Relaxed point defects in ZnFe3Co4 (P4/mmm)

Each is one defect in a periodic cell, named by the atoms that it adds and removes. Nearby atoms may have rearranged, and its site needn't be the most stable one. Unless it was free, the lattice is the bulk crystal's, which may come from another functional.

Cu in place of one Fe atom (Co32CuFe23Zn8, net moment 114.5 μB), relaxed in r2SCAN:
64
Lattice="0 8.0004 -5.668 8.0004 0 -5.668 0 -8.0004 -5.668" pbc="T T T"
Co 7.999 -2.002 -15.545
Co 5.999 -0.002 -15.545
Co 7.985 2 -15.549
Fe 3.999 0.001 -14.166
Co 7.999 -1.998 -12.795
Co 6.002 -0.002 -12.795
Zn 7.994 -3.993 -11.336
Fe 6 -2 -11.336
Zn 4.007 -0.007 -11.336
Fe 6.019 2 -11.336
Co 3.995 -6 -9.872
Co 2 -4.006 -9.872
Co 5.999 -3.998 -9.877
Co 4.002 -2.002 -9.877
Co 7.999 -1.998 -9.877
Co 2 -0.015 -9.881
Co 6.002 -0.002 -9.877
Co 4.015 2 -9.881
Co 2 4.015 -9.881
Co 6.002 4.002 -9.877
Co 4.002 6.002 -9.877
Fe 2 -6 -8.488
Fe 6 -6 -8.502
Fe 0.001 -4.001 -8.498
Fe 3.999 -4.001 -8.498
Fe 2 -2 -8.502
Fe 6 -2 -8.502
Fe 0.001 0.001 -8.506
Fe 3.999 0.001 -8.506
Fe 2 2 -8.516
Fe 6 2 -8.502
Fe 3.999 3.999 -8.506
Fe 6 6 -8.502
Co 4.015 -6 -7.124
Co 2 -3.985 -7.124
Co 6.002 -3.998 -7.127
Co 4.002 -1.998 -7.127
Co 7.999 -2.002 -7.127
Co 2 0.006 -7.132
Co 5.999 -0.002 -7.127
Co 0.006 2 -7.132
Co 3.995 2 -7.132
Co 7.985 2 -7.124
Co 2 3.995 -7.132
Co 5.999 4.002 -7.127
Co 4.002 5.999 -7.127
Cu 2 -6 -5.668
Zn 4.007 -3.993 -5.668
Fe 2 -1.982 -5.668
Fe 6 -2 -5.668
Zn 0.002 0.002 -5.668
Zn 3.998 0.002 -5.668
Zn 7.994 -0.007 -5.668
Fe 2 2 -5.668
Fe 5.982 2 -5.668
Zn 0.002 3.998 -5.668
Zn 3.998 3.998 -5.668
Fe 2 5.982 -5.668
Co 2 0.006 -4.204
Co 0.006 2 -4.204
Fe 0.001 -4.001 -2.838
Fe 2 -2 -2.834
Fe 0.001 0.001 -2.83
Co 2 -0.015 -1.455

Cu in place of one Co atom (Co31CuFe24Zn8, net moment 115.8 μB), relaxed in r2SCAN:
64
Lattice="0 8.0004 -5.668 8.0004 0 -5.668 0 -8.0004 -5.668" pbc="T T T"
Co 6.019 0.014 -15.547
Fe 4.006 -0.001 -14.171
Fe 5.982 2.002 -14.152
Co 6.004 0.002 -12.793
Fe 2.069 2.002 -11.368
Zn 4 -3.993 -11.332
Fe 2.004 -2.001 -11.334
Fe 6.004 -1.995 -11.334
Zn 4.008 -0.003 -11.332
Fe 6.014 2.002 -11.332
Zn 4.008 4.007 -11.332
Fe 6.004 5.999 -11.334
Co 4.002 -5.998 -9.876
Co 2.004 -3.999 -9.872
Co 6.019 -4.01 -9.879
Co 0.004 -1.995 -9.873
Co 4.004 -1.998 -9.872
Co 1.989 0.014 -9.879
Co 6.004 0.003 -9.872
Cu 0.004 2.002 -9.914
Co 4.006 2.002 -9.876
Co 1.989 3.99 -9.879
Co 6.005 4.002 -9.872
Co 4.004 6.002 -9.872
Fe 0.004 -3.999 -8.498
Fe 4.006 -3.995 -8.503
Fe 2.008 -1.999 -8.502
Fe 6 -1.997 -8.502
Fe 0.004 -0.035 -8.472
Fe 4.003 -0.001 -8.503
Fe 2.027 2.002 -8.483
Fe 6.007 2.002 -8.503
Fe 0.004 4.039 -8.472
Fe 4.003 4.006 -8.503
Fe 2.008 6.004 -8.502
Fe 6 6.001 -8.502
Co 0.004 2.002 -7.151
Co 4.009 -5.998 -7.128
Co 2.003 -3.998 -7.121
Co 6.004 -3.998 -7.125
Co 0.004 -1.997 -7.126
Co 4.004 -1.998 -7.127
Co 2.004 0.002 -7.125
Co 6.005 0.003 -7.121
Co 3.999 2.002 -7.128
Co 2.004 4.002 -7.125
Co 6.005 4.002 -7.121
Co 4.004 6.003 -7.127
Zn 0.004 -3.983 -5.675
Fe 2.004 -1.995 -5.666
Zn 0.004 0.006 -5.664
Zn 4 -0.003 -5.664
Fe 1.994 2.002 -5.664
Fe 5.94 2.002 -5.7
Zn 0.004 3.998 -5.664
Zn 0.004 7.987 -5.675
Co 0.004 -2.001 -4.205
Co 2.004 0.003 -4.204
Co 0.004 2.002 -4.201
Fe 0.004 0.004 -2.83
Fe 2.001 2.002 -2.835
Co 0.004 -1.999 -1.458
Co 2.003 0.003 -1.453
Co 0.004 2.002 -1.439

Cu in place of one Zn atom (Co32CuFe24Zn7, net moment 118.5 μB), relaxed in r2SCAN:
64
Lattice="0 8.0004 -5.668 8.0004 0 -5.668 0 -8.0004 -5.668" pbc="T T T"
Co 6.031 0.002 -15.556
Fe 6.004 -1.998 -14.169
Fe 4.004 0.002 -14.169
Fe 6.004 2.002 -14.169
Co 6.002 0.002 -12.796
Fe 5.996 -5.99 -11.335
Zn 4.004 -3.998 -11.335
Fe 2.012 -2.006 -11.335
Fe 6.004 -1.998 -11.335
Cu 0.004 0.002 -11.335
Zn 4.002 0.002 -11.335
Fe 2.012 2.01 -11.335
Fe 6.004 2.002 -11.335
Zn 4.004 4.003 -11.335
Fe 5.996 5.994 -11.335
Co 4.005 -6.001 -9.874
Co 2.001 -3.997 -9.874
Co 6.007 -3.999 -9.874
Co 0.004 -1.971 -9.888
Co 4.003 -1.995 -9.874
Co 1.977 0.002 -9.888
Co 6.002 0.002 -9.873
Co 0.004 1.975 -9.888
Co 4.003 2 -9.874
Co 2.001 4.002 -9.874
Co 6.007 4.003 -9.874
Co 4.005 6.005 -9.874
Fe 2.004 -5.998 -8.501
Fe 0.004 -3.998 -8.5
Fe 4.004 -3.998 -8.501
Fe 2.004 -1.998 -8.501
Fe 6.004 -1.998 -8.5
Fe 0.004 0.002 -8.489
Fe 4.004 0.002 -8.501
Fe 2.004 2.002 -8.501
Fe 6.004 2.002 -8.5
Fe 0.004 4.002 -8.501
Fe 4.004 4.002 -8.501
Fe 2.004 6.003 -8.501
Co 4.003 -6.001 -7.127
Co 2.001 -3.999 -7.127
Co 6.007 -3.997 -7.127
Co 0.004 -2 -7.128
Co 4.005 -1.995 -7.127
Co 2.006 0.002 -7.129
Co 6.031 0.002 -7.113
Co 0.004 2.004 -7.129
Co 4.005 2 -7.127
Co 2.001 4.003 -7.127
Co 6.007 4.001 -7.127
Co 4.003 6.005 -7.127
Zn 0.004 -4 -5.667
Fe 2.004 -1.998 -5.667
Zn 0.004 0.002 -5.667
Zn 4.006 0.002 -5.667
Fe 2.004 2.002 -5.667
Zn 0.004 4.005 -5.667
Co 0.004 -2 -4.205
Co 2.006 0.002 -4.205
Co 0.004 2.004 -4.205
Fe 0.004 0.002 -2.845
Co 0.004 -1.971 -1.445
Co 1.977 0.002 -1.445
Co 0.004 1.975 -1.445
